Relaxed structures: R-3m PtCoO2(01-12) on P63/mmc Nb2AlC(10-10)

5 cells of PtCoO2(01-12) on 2 of Nb2AlC(10-10), with [01-1-1] along [1-210]; the film is strained by +0.6% and −1.1% in the plane and +0.3% along its normal. The learned potential PET-MAD placed the film on the substrate, for up to three pairs of terminations. DFT then relaxed up to 6 Å on each side of the interface, with the rest of the substrate held and the rest of the film rigid, and the same atoms of each slab alone.

The interface (20 Al, 20 C, 25 Co, 40 Nb, 50 O and 25 Pt atoms), relaxed in r2SCAN+rVV10:
180
Lattice="6.1932 0 0 0 13.9224 0 0 0 38.4" pbc="T T F"
Al 0 10.435 6.7
Al 3.096 10.435 6.7
Nb 1.551 8.145 7.331
Nb 4.648 8.145 7.331
Nb 1.55 12.727 7.332
Nb 4.647 12.727 7.332
C 3.096 0.144 7.924
C 6.192 0.144 7.924
C 0 6.803 7.926
C 3.097 6.803 7.926
Nb 1.548 1.219 8.948
Nb 4.645 1.219 8.948
Nb 1.549 5.733 8.955
Nb 4.646 5.733 8.955
Al 1.55 10.438 9.025
Al 4.646 10.438 9.025
Nb 0.002 8.19 9.823
Nb 3.099 8.19 9.823
Nb 0.003 12.692 9.831
Nb 3.1 12.692 9.831
Al 0.001 3.478 9.892
Al 3.098 3.478 9.892
C 1.549 0.022 10.731
C 4.645 0.022 10.731
C 1.549 6.941 10.732
C 4.645 6.941 10.732
Nb -0.001 1.247 11.624
Nb 3.096 1.247 11.624
Nb 0 5.715 11.625
Nb 3.097 5.715 11.625
Al 3.094 10.44 11.595
Al 6.191 10.44 11.595
Al 1.548 3.481 12.495
Al 4.645 3.481 12.495
Nb 1.548 8.212 12.495
Nb 4.645 8.212 12.495
Nb 1.548 12.672 12.495
Nb 4.645 12.672 12.495
C 0 0 13.389
C 3.097 0 13.389
C 0 6.961 13.389
C 3.097 6.961 13.389
Nb 1.548 1.25 14.283
Nb 4.645 1.25 14.283
Nb 1.548 5.711 14.283
Nb 4.645 5.711 14.283
Al 1.548 10.442 14.283
Al 4.645 10.442 14.283
Al 6.152 3.48 15.028
Al 3.137 3.48 15.081
Nb 3.096 8.203 15.14
Nb 6.192 8.208 15.132
Nb 3.096 12.68 15.14
Nb 6.192 12.675 15.132
C 1.554 6.997 16.071
C 4.638 6.984 16.065
C 1.554 13.886 16.07
C 4.639 13.9 16.065
Al 0.007 10.441 16.871
Al 3.087 10.441 16.877
Nb 3.103 1.237 17.022
Nb 6.192 1.174 16.986
Nb 3.102 5.723 17.022
Nb 6.192 5.787 16.985
Al 1.449 3.481 17.314
Al 4.775 3.48 17.593
Nb 1.548 8.272 17.818
Nb 4.645 8.282 17.796
Nb 1.548 12.609 17.817
Nb 4.645 12.599 17.794
C 3.1 7.186 18.749
C 3.1 13.694 18.749
C 6.178 7.157 18.754
C 6.178 13.723 18.754
Al 2.958 3.479 19.416
Nb 1.552 0.945 19.695
Nb 4.616 0.986 19.667
Nb 1.551 6.011 19.694
Nb 4.615 5.971 19.667
Al 0.218 3.478 19.766
O 4.489 7.58 21.199
O 4.498 10.439 21.241
O 4.489 13.297 21.198
O 4.434 2.071 21.422
O 4.434 4.884 21.421
Co 3.26 0.686 21.81
Co 3.267 3.477 21.82
Co 3.26 6.269 21.81
Pt 0.225 7.637 21.814
Co 3.391 9.058 21.784
Pt 0.211 10.439 21.816
Co 3.391 11.82 21.783
Pt 0.225 13.241 21.814
Pt 0.178 2.074 21.917
Pt 0.178 4.882 21.917
O 2.16 7.686 22.332
O 2.196 10.439 22.3
O 2.16 13.192 22.332
O 2.128 2.081 22.389
O 2.128 4.874 22.389
O 3.824 9.043 23.632
O 3.824 11.834 23.632
O 3.811 0.683 23.738
O 3.81 3.478 23.74
O 3.811 6.272 23.738
Co 2.65 2.08 24.216
Co 2.65 4.875 24.216
Co 2.65 7.663 24.18
Pt 5.747 9.052 24.177
Co 2.657 10.439 24.154
Pt 5.747 11.826 24.177
Co 2.65 13.215 24.18
Pt 5.732 0.679 24.254
Pt 5.735 3.478 24.253
Pt 5.732 6.276 24.254
O 1.486 0.678 24.73
O 1.484 3.477 24.735
O 1.486 6.277 24.73
O 1.485 9.059 24.71
O 1.485 11.818 24.71
O 3.143 2.085 26.036
O 3.143 4.87 26.036
O 3.143 7.659 26.021
O 3.144 10.439 26.009
O 3.143 13.218 26.021
Pt 5.075 2.085 26.549
Pt 5.075 4.87 26.549
Pt 5.075 7.654 26.549
Pt 5.075 10.439 26.549
Pt 5.075 13.223 26.549
Co 1.979 0.693 26.55
Co 1.979 3.477 26.55
Co 1.979 6.262 26.55
Co 1.979 9.046 26.55
Co 1.979 11.831 26.55
O 0.821 2.085 27.076
O 0.821 4.869 27.076
O 0.821 7.654 27.076
O 0.821 10.438 27.076
O 0.821 13.223 27.076
O 2.479 0.692 28.365
O 2.479 3.477 28.365
O 2.479 6.261 28.365
O 2.479 9.046 28.365
O 2.479 11.83 28.365
Pt 4.419 0.691 28.86
Co 1.328 2.083 28.907
Pt 4.419 3.476 28.86
Co 1.328 4.868 28.907
Pt 4.419 6.26 28.86
Co 1.328 7.652 28.907
Pt 4.419 9.045 28.86
Co 1.328 10.437 28.907
Pt 4.419 11.829 28.86
Co 1.328 13.221 28.907
O 0.168 0.691 29.409
O 0.168 3.476 29.409
O 0.168 6.26 29.409
O 0.168 9.045 29.409
O 0.168 11.829 29.409
O 1.807 2.083 30.759
O 1.807 4.867 30.759
O 1.807 7.652 30.759
O 1.807 10.436 30.759
O 1.807 13.221 30.759
Co 0.559 0.689 31.215
Pt 3.781 2.086 31.172
Co 0.559 3.473 31.215
Pt 3.781 4.87 31.172
Co 0.559 6.258 31.215
Pt 3.781 7.654 31.172
Co 0.559 9.043 31.215
Pt 3.781 10.439 31.172
Co 0.559 11.827 31.215
Pt 3.781 13.223 31.172
O 5.663 2.081 31.725
O 5.663 4.866 31.725
O 5.663 7.65 31.725
O 5.663 10.435 31.725
O 5.663 13.219 31.725

The strained slab of R-3m PtCoO2(01-12) alone (25 Co, 50 O and 25 Pt atoms), relaxed in r2SCAN+rVV10:
100
Lattice="6.1932 0 0 0 13.9224 0 0 0 24" pbc="T T F"
O 4.497 2.085 6.815
O 4.497 4.869 6.815
O 4.497 7.654 6.815
O 4.497 10.438 6.815
O 4.497 13.223 6.815
Co 3.414 0.692 7.33
Co 3.414 3.477 7.33
Co 3.414 6.261 7.33
Co 3.414 9.046 7.33
Co 3.414 11.83 7.33
Pt 0.189 2.085 7.371
Pt 0.189 4.869 7.371
Pt 0.189 7.654 7.371
Pt 0.189 10.438 7.371
Pt 0.189 13.223 7.371
O 2.17 2.085 7.8
O 2.17 4.869 7.8
O 2.17 7.653 7.8
O 2.17 10.438 7.8
O 2.17 13.222 7.8
O 3.807 0.692 9.145
O 3.807 3.477 9.145
O 3.807 6.261 9.145
O 3.807 9.046 9.145
O 3.807 11.83 9.145
Co 2.637 2.085 9.636
Co 2.637 4.869 9.636
Co 2.637 7.654 9.636
Co 2.638 10.438 9.636
Co 2.637 13.222 9.636
Pt 5.734 0.692 9.676
Pt 5.734 3.477 9.676
Pt 5.734 6.261 9.676
Pt 5.734 9.046 9.676
Pt 5.734 11.83 9.676
O 1.473 0.692 10.178
O 1.473 3.477 10.178
O 1.473 6.261 10.178
O 1.473 9.046 10.178
O 1.473 11.83 10.178
O 3.138 2.084 11.478
O 3.138 4.869 11.478
O 3.138 7.653 11.478
O 3.138 10.438 11.478
O 3.138 13.222 11.478
Co 1.975 0.692 12.001
Pt 5.071 2.084 12.001
Co 1.975 3.476 12.001
Pt 5.071 4.869 12.001
Co 1.975 6.261 12.001
Pt 5.071 7.653 12.001
Co 1.975 9.045 12.001
Pt 5.071 10.438 12.001
Co 1.975 11.83 12.001
Pt 5.071 13.222 12.001
O 0.817 2.084 12.527
O 0.817 4.868 12.527
O 0.817 7.653 12.527
O 0.817 10.437 12.527
O 0.817 13.222 12.527
O 2.475 0.691 13.816
O 2.475 3.476 13.816
O 2.475 6.26 13.816
O 2.475 9.045 13.816
O 2.475 11.829 13.816
Pt 4.415 0.69 14.311
Pt 4.415 3.475 14.311
Pt 4.415 6.259 14.311
Pt 4.415 9.044 14.311
Pt 4.415 11.828 14.311
Co 1.324 2.083 14.359
Co 1.324 4.867 14.359
Co 1.324 7.652 14.359
Co 1.324 10.436 14.359
Co 1.324 13.22 14.359
O 0.164 0.69 14.86
O 0.164 3.475 14.86
O 0.164 6.259 14.86
O 0.164 9.044 14.86
O 0.164 11.828 14.86
O 1.803 2.082 16.21
O 1.803 4.866 16.21
O 1.803 7.651 16.21
O 1.803 10.435 16.21
O 1.803 13.22 16.21
Pt 3.777 2.085 16.623
Pt 3.777 4.869 16.623
Pt 3.777 7.654 16.623
Pt 3.777 10.438 16.623
Pt 3.777 13.222 16.623
Co 0.555 0.688 16.666
Co 0.555 3.473 16.666
Co 0.555 6.257 16.666
Co 0.555 9.042 16.666
Co 0.555 11.826 16.666
O 5.659 2.08 17.176
O 5.659 4.865 17.176
O 5.659 7.649 17.176
O 5.659 10.434 17.176
O 5.659 13.218 17.176
